Relaxed structures: R-3m Ca2PI(10-14) on Pm-3m SrTiO3(100)

2 cells of Ca2PI(10-14) on 5 of SrTiO3(100), with [20-2-1] along [012]; the film is strained by +1.7% and −1.8% in the plane and +0.2% along its normal. The learned potential PET-MAD placed the film on the substrate, for up to three pairs of terminations. DFT then relaxed up to 6 Å on each side of the interface, with the rest of the substrate held and the rest of the film rigid, and the same atoms of each slab alone.

The strained slab of R-3m Ca2PI(10-14) alone (24 Ca, 12 I and 12 P atoms), relaxed in r2SCAN+rVV10:
48
Lattice="3.902 7.804 0 -7.804 3.902 0 0 0 28.8" pbc="T T F"
I -0.109 8.923 6.596
I -4.012 10.871 6.595
P -2.032 5.067 6.728
Ca 0.69 5.63 6.653
P -5.934 7.018 6.729
Ca -3.213 7.581 6.651
Ca -0.905 2.442 6.961
Ca -4.807 4.392 6.96
Ca -2.14 4.846 9.551
Ca -6.04 6.796 9.551
P -1.012 2.231 9.786
P -4.913 4.179 9.784
I 0.947 6.146 9.829
I -2.956 8.098 9.829
Ca 0.125 9.371 9.998
Ca -3.779 11.323 9.997
Ca -1.096 2.055 12.607
Ca -4.998 4.006 12.607
I -1.915 5.296 12.856
I -5.817 7.247 12.856
P 0.036 9.198 12.856
P -3.866 11.149 12.856
Ca 1.169 6.584 13.104
Ca -2.733 8.535 13.104
Ca -0.054 9.017 15.698
Ca -3.956 10.968 15.698
I -0.873 2.503 15.947
I -4.775 4.454 15.947
P 1.078 6.405 15.948
P -2.824 8.356 15.948
Ca -1.691 5.742 16.195
Ca -5.593 7.693 16.195
Ca 0.991 6.232 18.805
Ca -2.911 8.183 18.805
P -1.777 5.574 19.016
P -5.679 7.525 19.016
I 0.164 9.46 18.981
I -3.738 11.411 18.981
Ca -0.647 2.954 19.253
Ca -4.549 4.905 19.253
Ca -1.884 5.364 21.843
Ca -5.786 7.315 21.843
P -0.757 2.737 22.073
P -4.659 4.688 22.073
Ca -3.478 2.172 22.155
Ca -7.38 4.123 22.155
I 1.216 6.688 22.205
I -2.686 8.639 22.205

The interface (24 Ca, 12 I, 75 O, 12 P, 25 Sr and 25 Ti atoms), relaxed in r2SCAN+rVV10:
173
Lattice="3.902 7.804 0 -7.804 3.902 0 0 0 50.4" pbc="T T F"
O -3.856 1.98 7.186
O 0.046 1.979 7.186
O -5.815 3.937 7.18
O -1.913 3.937 7.18
O -3.856 5.881 7.186
O 0.046 5.881 7.186
O -5.815 7.839 7.18
O -1.913 7.839 7.18
O 1.989 7.839 7.18
O -3.856 9.783 7.186
Ti -2.012 1.904 7.274
Ti -5.914 5.806 7.274
Ti -2.012 5.806 7.274
Ti 1.89 5.806 7.274
Ti -2.012 9.708 7.274
Sr -3.937 3.886 9.014
Sr -0.035 3.886 9.014
Sr -3.937 7.787 9.014
Sr -0.035 7.787 9.014
Sr 3.867 7.787 9.014
O -1.932 1.957 9.115
O -5.834 5.859 9.115
O -1.932 5.859 9.115
O 1.97 5.859 9.115
O -1.932 9.761 9.115
Ti -1.994 1.948 11.082
O -3.88 1.952 11.065
O 0.022 1.952 11.065
O -5.825 3.902 11.066
O -1.923 3.902 11.066
Ti -5.896 5.85 11.082
Ti -1.994 5.85 11.082
Ti 1.908 5.85 11.082
O -3.88 5.854 11.065
O 0.022 5.854 11.065
O -5.825 7.804 11.066
O -1.923 7.804 11.066
O 1.979 7.804 11.066
O -3.88 9.756 11.065
Ti -1.994 9.752 11.082
Sr 0 0 13.004
O -1.951 1.951 13.004
Sr -3.902 3.902 13.004
Sr 0 3.902 13.004
O -5.853 5.853 13.004
O -1.951 5.853 13.004
O 1.951 5.853 13.004
Sr -3.902 7.804 13.004
Sr 0 7.804 13.004
O -1.951 9.755 13.004
O -3.902 1.951 14.955
Ti -1.951 1.951 14.955
O 0 1.951 14.955
O -5.853 3.902 14.955
O -1.951 3.902 14.955
O 1.951 3.902 14.955
Ti -5.853 5.853 14.955
O -3.902 5.853 14.955
Ti -1.951 5.853 14.955
O 0 5.853 14.955
Ti 1.951 5.853 14.955
O -1.951 7.804 14.955
O 1.951 7.804 14.955
O -3.902 9.755 14.955
Ti -1.951 9.755 14.955
Sr 0 0 16.906
O -1.951 1.951 16.906
Sr -3.902 3.902 16.906
Sr 0 3.902 16.906
O -5.853 5.853 16.906
O -1.951 5.853 16.906
O 1.951 5.853 16.906
Sr -3.902 7.804 16.906
Sr 0 7.804 16.906
O -1.951 9.755 16.906
O -3.902 1.951 18.857
Ti -1.951 1.951 18.857
O 0 1.951 18.857
O -5.853 3.902 18.857
O -1.951 3.902 18.857
O 1.951 3.902 18.857
Ti -5.853 5.853 18.857
O -3.902 5.853 18.857
Ti -1.951 5.853 18.857
O 0 5.853 18.857
Ti 1.951 5.853 18.857
O -1.951 7.804 18.857
O 1.951 7.804 18.857
O -3.902 9.755 18.857
Ti -1.951 9.755 18.857
O -1.961 1.929 20.842
Sr -3.906 3.933 20.754
Sr 0.009 3.915 20.763
O -5.876 5.855 20.766
O -1.962 5.863 20.777
O 1.992 5.866 20.789
Sr -3.917 7.809 20.767
Sr -0.011 7.79 20.767
O -1.942 9.728 20.834
Sr -3.899 11.693 20.764
O -0.025 5.862 22.633
O -5.845 3.901 22.654
O -3.888 5.859 22.672
O -5.855 7.793 22.706
O -3.877 1.941 22.839
Ti -1.953 1.926 22.768
O -0.008 1.94 22.782
O -1.94 3.863 22.796
Ti -5.853 5.857 22.774
Ti -1.954 5.896 22.798
Ti 1.891 5.854 22.817
O -1.965 7.847 22.847
O 1.954 7.795 22.795
Ti -1.947 9.796 22.811
O -3.896 9.753 22.874
Sr -3.834 3.994 24.445
Sr -0.042 3.864 24.523
Sr -4.014 7.845 24.54
Sr -3.898 11.687 24.522
O -5.745 5.796 24.625
O -1.941 5.837 24.646
Sr -0.058 7.782 24.612
O 1.717 5.731 24.656
O -1.851 10.034 24.806
O -1.837 1.822 24.943
Ca -1.716 10.493 27.044
Ca -1.783 1.284 27.203
P -4.371 10.266 27.596
I -2.653 4.375 27.703
I -6.47 6.426 27.716
P -0.508 8.13 27.685
Ca 0.746 5.665 28.013
Ca -3.292 7.578 28.166
Ca -4.444 10.158 30.513
Ca -0.545 8.155 30.552
I -1.414 1.644 30.766
I -5.302 3.586 30.802
P 0.573 5.542 30.819
P -3.342 7.505 30.866
Ca -2.217 4.859 31.076
Ca -6.135 6.816 31.068
Ca 0.464 5.357 33.651
Ca -3.438 7.308 33.651
P -2.306 4.696 33.901
P -6.208 6.646 33.901
I -0.355 8.598 33.9
I -4.257 10.549 33.9
Ca -1.174 2.082 34.148
Ca -5.076 4.033 34.148
Ca -2.396 4.515 36.743
Ca -6.298 6.466 36.743
P -1.264 1.903 36.992
P -5.166 3.854 36.992
I 0.687 5.805 36.991
I -3.215 7.756 36.991
Ca -0.131 9.044 37.24
Ca -4.034 10.995 37.24
Ca -1.351 1.73 39.85
Ca -5.253 3.68 39.85
I -2.178 4.957 40.025
I -6.08 6.909 40.025
P -0.218 8.876 40.06
P -4.12 10.827 40.06
Ca 0.913 6.256 40.297
Ca -2.989 8.207 40.297
Ca -0.324 8.666 42.887
Ca -4.226 10.617 42.887
P 0.802 6.039 43.118
P -3.1 7.99 43.118
I -1.126 2.186 43.249
I -5.028 4.137 43.249
Ca -1.918 5.474 43.199
Ca -5.82 7.425 43.199
